Relaxed structures: amorphous Ge41Te30Se29

A learned potential made each cell by melting and quenching, and DFT then relaxed it at 0 K.

A cell of the glass, with its volume free (41 Ge, 29 Se and 30 Te atoms), relaxed in r2SCAN+rVV10:
100
Lattice="14.3971 0 0 0 14.3971 0 0 0 14.3971" pbc="T T T"
Ge 13.243 8.02 0.162
Ge 10.287 0.213 0.28
Te 5.008 1.91 0.278
Se 7.469 5.561 0.312
Se 12.539 13.777 0.306
Ge 13.931 2.313 0.773
Te 1.698 8.749 0.787
Se 4.019 5.514 0.927
Ge 9.646 6.646 1.114
Ge 8.184 12.448 1.242
Te 5.506 12.465 1.277
Se 5.508 8.987 1.436
Ge 1.478 6.129 1.676
Se 1.772 3.008 1.775
Ge 5.889 6.72 1.833
Se 12.437 9.975 1.818
Te 9.962 4.046 2.174
Se 13.056 6.423 2.169
Se 9.125 14.364 2.363
Ge 0.374 10.252 2.455
Se 0.851 12.524 2.573
Te 9.011 10.407 2.684
Ge 5.736 0.567 2.777
Ge 12.541 3.322 3.187
Se 3.301 0.18 3.439
Ge 12.648 8.281 3.576
Ge 6.51 9.474 3.801
Ge 3.034 12.055 3.828
Te 4.912 3.434 3.975
Ge 2.25 3.772 3.981
Se 11.886 1.106 4.192
Te 6.786 6.687 4.222
Te 1.824 6.283 4.349
Se 0.281 9.152 4.574
Ge 9.716 5.661 4.758
Ge 8.82 12.209 4.944
Se 6.245 12.707 4.932
Te 10.464 8.279 4.958
Te 8.479 2.199 5.092
Ge 14.021 13.851 5.232
Te 12.219 11.731 5.372
Te 12.183 4.563 5.654
Ge 2.921 0.548 5.833
Te 1.111 2.456 5.916
Ge 10.912 2.281 6.061
Se 4.265 9.41 6.112
Te 2.052 12.574 6.396
Ge 5.178 3.355 6.573
Te 8.236 10.126 6.723
Ge 5.834 11.137 6.669
Ge 7.582 3.497 7.105
Ge 5.777 7.568 7.062
Se 4.684 1.142 7.303
Te 8.823 5.748 7.329
Se 13.257 7.843 7.489
Ge 11.853 12.67 7.691
Te 3.914 5.311 7.809
Te 13.427 0.298 7.897
Te 9.421 13.409 8.281
Ge 10.273 1.486 8.495
Se 5.183 12.301 8.647
Se 8.005 2.265 9.086
Ge 14.32 6.259 9.135
Se 2.052 9.771 9.144
Ge 12.405 8.936 9.357
Se 12.125 5.066 9.52
Se 12.952 11.315 9.454
Te 6.078 8.5 9.579
Se 10.068 8.633 9.712
Ge 4.296 10.34 9.653
Te 0.897 2.633 10.25
Ge 4.904 4.81 10.288
Se 2.277 13.642 10.506
Se 4.603 2.513 10.749
Te 7.402 5.364 10.957
Te 11.166 1.634 11.091
Ge 12.967 3.577 11.093
Se 13.773 7.934 11.055
Ge 11.032 11.931 11.202
Te 3.01 6.23 11.426
Ge 1.664 9.161 11.478
Ge 0.461 0.366 11.59
Se 5.999 13.98 11.695
Ge 10.104 8.547 12.106
Ge 6.591 1.993 12.214
Te 4.429 10.618 12.246
Ge 12.977 13.219 12.363
Ge 2.791 12.648 12.598
Ge 2.145 3.376 12.707
Ge 6.571 6.953 12.871
Se 11.622 10.194 12.87
Te 10.85 6.271 13.102
Te 0.492 11.437 13.139
Te 7.895 9.201 13.209
Te 13.997 4.546 13.388
Se 8.955 13.056 13.438
Ge 4.122 7.405 13.577
Ge 4.722 13.957 13.637
Se 1.357 1.021 13.733
Te 10.194 2.722 13.966

A cell of the glass, with its volume free (41 Ge, 29 Se and 30 Te atoms), relaxed in r2SCAN+rVV10:
100
Lattice="14.2742 0 0 0 14.2742 0 0 0 14.2742" pbc="T T T"
Ge 4.979 1.21 0.528
Ge 10.11 11.76 0.611
Te 7.873 4.358 0.829
Se 10.477 7.238 0.888
Te 5.117 10.549 0.889
Se 13.692 12.94 0.875
Te 3.432 3.441 1.028
Ge 8.369 8.473 1.271
Se 2.973 14.234 1.352
Te 9.075 14.206 1.494
Te 11.721 3.152 1.664
Te 13.492 8.857 1.909
Ge 4.853 5.819 2.131
Te 3.104 7.912 2.449
Se 8.961 10.446 2.414
Ge 3.682 12.216 2.351
Ge 12.335 0.057 2.542
Ge 14.119 11.31 2.54
Ge 9.85 5.006 2.707
Te 0.105 4.969 2.775
Te 6.199 1.893 3.101
Te 7.204 6.939 3.215
Se 0.191 1.116 3.568
Ge 3.473 2.387 3.563
Se 1.88 11.46 3.779
Ge 2.041 6.179 4.021
Se 5.443 12.229 3.992
Te 12.223 11.97 4.215
Ge 13.482 3.131 4.517
Te 9.528 2.862 4.641
Te 4.182 4.833 4.739
Ge 6.092 0.026 4.902
Te 5.499 8.73 4.862
Te 9.658 8.315 5.354
Se 8.308 13.612 5.54
Ge 14.139 13.524 5.553
Se 12.183 6.057 5.825
Se 1.179 7.607 5.879
Te 7.269 3.439 6.212
Se 0.995 3.643 6.238
Se 12.064 0.556 6.287
Ge 11.62 3.603 6.308
Ge 7.489 9.47 6.33
Ge 11.71 9.743 6.664
Se 2.559 14.227 6.698
Te 4.87 1.278 6.871
Ge 14.242 5.754 6.869
Ge 8.296 6.428 7.043
Te 3.991 10.371 7.063
Ge 7.931 11.818 7.051
Te 14.139 11.466 7.734
Se 10.213 11.508 7.798
Ge 2.537 8.414 8.038
Ge 0.83 1.74 8.142
Se 3.956 6.452 8.277
Se 7.518 8.405 8.504
Ge 2.613 12.41 8.458
Ge 11.82 0.644 8.608
Ge 8.463 3.432 8.583
Se 9.864 5.31 8.663
Se 11.456 8.254 8.772
Te 9.242 0.94 8.97
Se 0.069 5.999 9.231
Se 7.171 12.132 9.324
Se 2.637 2.916 9.364
Se 12.71 2.724 9.475
Ge 5.047 13.355 9.452
Ge 2.331 5.248 9.58
Ge 13.112 12.964 9.567
Ge 9.576 9.732 9.678
Te 6.356 3.733 10.09
Ge 13.178 9.283 10.259
Ge 5.98 1.174 10.63
Te 1.748 9.502 10.566
Te 0.884 14.048 10.761
Ge 5.07 6.612 11.231
Te 4.632 9.441 11.16
Te 11.769 11.407 11.18
Ge 9.374 13.49 11.361
Ge 13.423 1.684 11.542
Se 2.864 5.69 11.843
Se 8.492 7.266 11.862
Te 4.442 12.683 12.081
Te 3.811 1.174 12.194
Se 10.821 4.357 12.348
Se 7.687 0.856 12.382
Te 12.598 7.82 12.419
Te 11.554 0.429 12.877
Se 0.233 3.256 12.877
Se 8.419 11.593 12.987
Te 1.045 10.626 13.196
Ge 7.113 8.748 13.293
Ge 9.394 5.855 13.519
Ge 3.636 8.751 13.688
Se 5.416 6.909 13.814
Ge 12.788 4.796 13.871
Ge 0.759 8.016 13.916
Ge 12.533 10.227 13.865
Ge 9.842 2.261 14.121
Ge 6.896 13.346 14.07

A cell of the glass, with its volume free (41 Ge, 29 Se and 30 Te atoms), relaxed in r2SCAN+rVV10:
100
Lattice="14.4321 0 0 0 14.4321 0 0 0 14.4321" pbc="T T T"
Se 2.237 3.54 0.028
Ge 7.984 3.775 0.009
Te 7.681 13.076 0.22
Ge 13.071 0.589 0.544
Se 4.313 10.549 0.714
Ge 9.745 11.114 0.665
Se 3.309 14.2 0.844
Ge 11.806 2.77 0.866
Te 5.712 6.906 0.89
Ge 9.732 14.306 1.232
Te 5.836 2.589 1.385
Ge 9.535 7.798 1.387
Te 12.015 8.783 1.422
Se 8.053 9.62 1.572
Ge 2.271 5.242 1.81
Se 9.677 2.185 1.867
Se 0.186 11.427 1.983
Te 12.735 4.841 2.134
Ge 4.047 12.407 2.194
Ge 4.707 4.882 2.317
Ge 4.472 8.733 2.269
Ge 13.341 13.399 2.48
Ge 2.059 1.754 2.878
Se 2.239 8.215 3.036
Te 6.509 13.024 3.079
Te 8.709 6.082 3.175
Te 10.823 12.939 3.221
Ge 1.902 12.131 3.588
Ge 11.098 5.593 4.09
Te 1.394 4.145 4.212
Te 0.497 14.268 4.412
Se 3.892 1.311 4.521
Te 5.518 9.349 4.588
Te 5.581 5.027 4.715
Te 12.572 7.641 4.652
Se 12.34 1.823 4.818
Se 8.358 1.445 4.896
Ge 9.379 10.099 5.023
Ge 3.042 8.808 5.189
Ge 3.591 3.478 5.68
Te 1.623 10.888 5.877
Te 11.983 11.01 5.852
Te 5.754 13.024 5.924
Ge 10.336 2.185 5.963
Ge 13.268 3.787 6.269
Se 10.632 4.584 6.313
Se 2.518 6.992 6.673
Se 9.317 8.103 6.654
Ge 7.288 0.569 6.882
Te 7.815 11.365 6.889
Ge 11.761 8.544 7.224
Te 5.611 2.395 7.665
Ge 11.259 12.383 8.014
Ge 9.214 13.877 8.135
Te 1.699 2.894 8.159
Te 6.363 6.079 8.191
Se 10.299 1.681 8.287
Te 4.64 9.924 8.339
Ge 4.123 7.337 8.406
Te 13.376 2.186 8.541
Se 13.589 6.043 8.614
Ge 7.904 8.15 8.739
Te 0.39 9.562 8.806
Te 2.506 13.357 9.288
Se 10.851 10.41 9.385
Se 13.074 13.239 9.38
Ge 1.071 5.06 9.577
Ge 2.523 10.831 9.764
Ge 6.898 10.291 9.869
Ge 6.061 13.48 9.865
Ge 12.429 4.359 10.086
Ge 5.847 1.57 10.189
Se 9.533 7.098 10.177
Ge 13.051 10.999 10.161
Te 2.927 6.584 10.613
Te 8.679 13.464 10.616
Ge 7.574 3.268 10.951
Te 3.458 1.948 11.317
Se 0.062 4.171 11.575
Ge 0.91 8.662 11.778
Se 12.542 7.237 11.884
Ge 3.127 13.714 11.872
Ge 10.381 1.518 11.998
Te 6.155 8.778 12.011
Se 2.846 10.235 11.995
Ge 8.627 8.095 12.148
Se 5.333 12.868 12.124
Te 6.017 4.829 12.503
Se 13.501 10.848 12.544
Se 9.852 10.153 12.577
Se 8.047 1.724 12.928
Se 11.372 3.532 13.124
Ge 11.946 9.08 13.225
Se 0.291 0.666 13.339
Ge 4.388 3.033 13.616
Ge 13.817 5.865 13.574
Se 9.329 6.55 13.777
Ge 1.592 12.987 13.832
Se 11.194 14.04 13.752
Te 1.336 7.615 14.186

A cell of the glass, with its volume free (41 Ge, 29 Se and 30 Te atoms), relaxed in r2SCAN+rVV10:
100
Lattice="14.4281 0 0 0 14.4281 0 0 0 14.4281" pbc="T T T"
Te 10.18 7.999 0.045
Se 6.342 7.92 0.273
Ge 4.682 9.738 0.324
Te 10.228 12.506 0.634
Te 5.592 14.005 0.719
Se 3.338 2.901 0.775
Te 2.286 12.335 0.775
Te 8.385 1.161 0.933
Te 6.959 3.524 1.169
Te 11.133 2.318 1.397
Te 10.543 5.087 1.431
Ge 12.027 9.207 1.464
Te 13.691 7.019 1.794
Ge 0.321 11.039 1.882
Te 0.132 1.001 1.956
Se 7.349 10.895 2.259
Ge 4.282 1.244 2.372
Se 3.007 7.854 2.536
Ge 5.124 12.051 2.695
Ge 2.31 14.162 2.667
Ge 0.816 8.794 3.025
Ge 10.967 11.302 3.018
Ge 13.781 3.361 3.172
Se 13.282 12.161 3.346
Ge 12.076 5.663 3.625
Ge 6.5 1.755 3.671
Te 1.741 4.451 3.737
Te 6.688 6.866 3.788
Ge 10.905 1.525 4.05
Se 10.865 7.857 4.059
Se 9.2 3.295 4.154
Ge 7.006 9.56 4.153
Te 9.891 13.646 4.467
Ge 4.245 7.84 4.559
Se 1.955 12.882 4.665
Se 5.939 13.531 4.676
Se 4.881 10.011 5.213
Te 12.968 2.201 5.415
Te 0.028 8.476 5.541
Se 5.712 3.219 5.726
Ge 1.182 6.03 5.691
Se 8.537 10.018 5.874
Ge 3.905 13.515 5.892
Ge 7.887 6.16 6.132
Ge 9.649 7.912 6.053
Ge 8.036 3.667 6.163
Se 3.423 6.671 6.416
Se 3.083 1.185 6.624
Ge 1.938 9.86 7.225
Se 0.299 4.665 7.384
Se 0.322 11.793 7.558
Se 6.984 0.283 7.725
Te 10.41 12.89 7.654
Se 4.13 12.186 7.829
Ge 4.94 1.888 8.016
Ge 8.513 2.136 8.053
Te 10.978 4.442 8.116
Te 6.419 6.994 8.07
Te 10.889 1.163 8.265
Te 10.631 8.442 8.415
Se 3.704 4.145 8.512
Ge 2.089 13.372 8.741
Ge 13.208 5.957 8.863
Se 0.498 1.939 9.07
Se 7.535 11.433 9.232
Te 0.955 8.314 9.345
Ge 8.562 7.233 9.547
Se 4.594 9.149 9.593
Se 7.512 3.321 9.853
Ge 13.994 11.247 9.896
Ge 2.474 2.796 10.041
Ge 9.303 4.919 10.077
Ge 6.611 13.719 10.086
Ge 9.691 12.394 10.151
Se 12.933 13.618 10.383
Ge 3.543 5.905 10.536
Te 4.194 0.866 10.563
Ge 2.656 9.463 10.947
Ge 6.39 10.035 10.881
Ge 13.754 4.687 11.073
Ge 14.148 1.06 11.17
Te 1.915 11.934 11.22
Se 7.83 8.259 11.578
Te 8.737 14.309 11.594
Se 1.777 4.377 11.749
Te 10.918 10.617 11.691
Se 12.658 2.686 12.043
Ge 11.234 7.084 12.055
Te 5.514 4.971 12.165
Te 9.912 4.747 12.544
Se 1.444 0.577 12.741
Se 13.513 6.42 12.708
Te 5.643 11.532 12.784
Ge 12.329 12.52 13.192
Te 2.68 8.2 13.258
Ge 5.295 2.511 13.596
Ge 8.92 10.456 13.668
Te 13.714 10.194 14.021
Ge 0.951 2.525 14.227
Ge 4.528 6.36 14.286

A cell of the glass, with its volume free (41 Ge, 29 Se and 30 Te atoms), relaxed in r2SCAN+rVV10:
100
Lattice="14.5218 0 0 0 14.5218 0 0 0 14.5218" pbc="T T T"
Ge 9.376 7.413 0.138
Te 14.014 2.301 0.334
Ge 5.104 14.474 0.368
Se 10.625 12.034 0.512
Ge 5.677 4.072 0.649
Se 14.259 12.791 0.66
Te 6.729 12.437 0.834
Te 9.723 1.322 0.893
Te 11.596 7.752 1.429
Te 3.037 10.783 1.467
Ge 7.317 7.615 1.633
Te 6.385 1.782 1.756
Te 2.878 14.278 1.806
Se 0.872 6.408 1.943
Ge 3.504 2.51 2.492
Se 4.689 5.154 2.547
Se 8.308 9.747 2.51
Te 8.688 5.529 2.953
Se 12.238 4.156 3.095
Ge 9.509 14.254 3.288
Ge 14.404 4.873 3.531
Ge 11.144 6.359 3.686
Ge 3.127 9.422 3.736
Se 1.07 2.8 3.808
Se 13.999 9.513 3.783
Ge 1.149 7.783 3.89
Te 12.054 0.337 4.239
Ge 12.457 12.187 4.362
Ge 7.06 9.993 4.526
Se 5.148 8.487 4.559
Se 4.297 1.694 4.747
Ge 5.693 4.14 4.689
Ge 10.753 8.946 4.807
Te 8.518 1.736 4.892
Se 2.628 11.485 4.87
Te 6.694 12.495 5.174
Ge 7.492 6.032 5.392
Se 10.272 11.507 5.415
Se 0.273 6.189 5.475
Ge 2.649 3.161 5.653
Se 3.681 5.271 5.666
Ge 14.016 9.728 6.194
Ge 10.591 1.183 6.282
Te 8.404 8.519 6.263
Te 13.707 12.249 6.82
Te 9.498 5.111 6.898
Se 12.086 8.582 6.975
Ge 2.818 10.808 7.143
Se 1.489 1.962 7.301
Se 1.415 8.866 7.357
Te 12 2.969 7.549
Ge 7.737 12.939 7.618
Ge 11.208 11.203 7.76
Ge 6.108 6.324 7.855
Se 5.011 10.42 7.993
Te 6.031 3.562 8.128
Te 10.079 14.028 8.256
Se 5.951 14.363 8.416
Se 2.303 12.717 8.532
Te 13.178 0.777 8.922
Se 4.116 7.225 8.865
Te 0.742 5.485 9.122
Se 8.068 11.081 9.138
Ge 4.616 12.507 9.067
Ge 1.659 3.072 9.42
Ge 8.739 4.33 9.45
Ge 4.092 3.482 9.851
Te 11.403 5.481 9.917
Te 7.818 6.892 9.976
Se 13.41 8.505 10.45
Ge 4.019 5.777 10.694
Ge 14.459 1.956 10.982
Te 12.776 12.189 11.426
Ge 12.799 3.859 11.51
Ge 7.909 11.53 11.589
Te 5.16 12.145 11.632
Te 1.654 6.079 11.685
Ge 5.029 2.332 11.801
Ge 11.863 7.24 11.819
Ge 6.086 6.398 11.868
Se 2.081 10.297 11.857
Se 11.035 2.211 12.004
Ge 14.217 10.076 12.02
Se 8.862 13.798 11.965
Te 1.91 14.327 12.024
Se 7.344 2.663 12.232
Ge 4.458 0.042 12.489
Te 10.045 8.936 12.575
Te 5.599 8.567 13.241
Ge 7.222 4.781 13.351
Te 12.946 5.563 13.562
Te 3.582 3.324 13.763
Se 9.507 5.124 13.765
Ge 12.36 13.16 13.81
Ge 11.911 1.112 13.875
Ge 1.987 9.36 14.044
Se 14.137 9.194 14.231
Ge 8.903 13.545 14.315
Te 3.451 7.212 14.38
Ge 1.017 0.16 14.487

A cell of the glass, with its volume free (41 Ge, 29 Se and 30 Te atoms), relaxed in r2SCAN+rVV10:
100
Lattice="14.4173 0 0 0 14.4173 0 0 0 14.4173" pbc="T T T"
Se 9.434 5.042 0.023
Se 2.525 5.29 0.023
Ge 12.18 3.582 0.592
Ge 10.334 8.021 0.778
Se 5.787 5.815 1.191
Ge 8.777 11.428 1.208
Te 4.767 1.636 1.474
Te 13.024 6.328 1.721
Ge 7.748 4.748 1.81
Te 4.064 9.36 1.81
Ge 7.321 2.185 1.928
Ge 0.984 5.077 1.862
Te 11.373 10.259 1.988
Te 0.051 2.544 2.146
Ge 5.543 11.517 2.094
Se 10.577 2.836 2.338
Ge 6.525 7.929 2.431
Te 12.28 13.383 2.491
Se 2.114 13.632 2.988
Ge 12.233 1.488 3.291
Te 9.225 6.435 3.271
Se 2.598 5.839 3.384
Se 7.412 10.973 3.414
Ge 4.433 13.224 3.442
Te 8.236 0.597 3.769
Se 0.752 9.902 3.938
Ge 3.306 9.029 4.418
Ge 10.132 9.734 4.438
Ge 1.692 11.985 4.649
Ge 5.911 0.24 4.84
Se 5.502 7.111 4.879
Se 12.028 8.141 4.997
Se 3.993 11.457 5.235
Ge 1.265 6.588 5.316
Ge 7.647 6.426 5.38
Se 4.897 2.297 5.489
Se 14.031 4.714 5.482
Ge 0.422 1.247 5.623
Se 8.242 4.075 5.623
Ge 11.342 4.303 5.618
Se 10.848 11.825 5.648
Te 12.082 1.214 5.912
Ge 0.001 8.875 6.2
Ge 12.899 11.059 6.549
Ge 10.912 6.674 6.566
Te 0.404 13.028 6.625
Ge 6.692 2.853 6.99
Se 8.785 7.783 6.978
Te 7.431 11.394 7.046
Te 2.91 5.564 7.132
Ge 6.309 13.79 7.092
Te 2.157 9.951 7.737
Se 7.98 0.962 7.763
Se 1.209 2.133 7.767
Ge 0.187 4.416 7.965
Te 11.756 3.553 8.191
Te 4.044 13.77 8.291
Ge 3.126 7.742 8.546
Te 5.644 8.13 8.905
Se 5.946 3.925 8.951
Ge 12.159 11.35 8.98
Te 11.583 6.308 9.142
Ge 5.322 11.048 9.119
Ge 8.809 5.369 9.223
Ge 8.85 11.7 9.224
Te 10.72 13.637 9.278
Se 10.34 9.846 9.452
Te 0.741 14.353 9.821
Se 1.77 7.071 10.44
Ge 6.981 2.292 10.619
Te 2.668 3.693 10.636
Se 13.779 10.425 10.651
Se 7.19 11.718 10.84
Se 9.524 3.53 10.914
Ge 5.34 6.265 11.02
Te 4.88 0.089 11.193
Ge 2.491 1.2 11.343
Se 7.876 6.763 11.257
Ge 0.894 12.213 11.386
Te 3.218 10.993 11.641
Ge 9.899 14.31 11.956
Ge 2.634 8.488 12.119
Se 13.727 4.86 12.285
Se 6.01 3.77 12.539
Ge 8.167 4.693 12.468
Te 11.432 7.93 12.623
Te 12.121 1.234 12.833
Ge 1.441 3.9 12.896
Se 4.715 7.807 12.944
Ge 12.993 10.241 13.1
Te 10.682 11.957 13.126
Ge 13.571 6.824 13.6
Te 1.464 1.408 13.73
Ge 5.832 0.377 13.81
Se 0.858 8.566 13.816
Te 0.495 12.395 14.015
Te 8.346 1.189 14.123
Te 6.049 12.161 14.084
Te 8.071 9.087 14.35
Ge 12.495 13.515 14.26
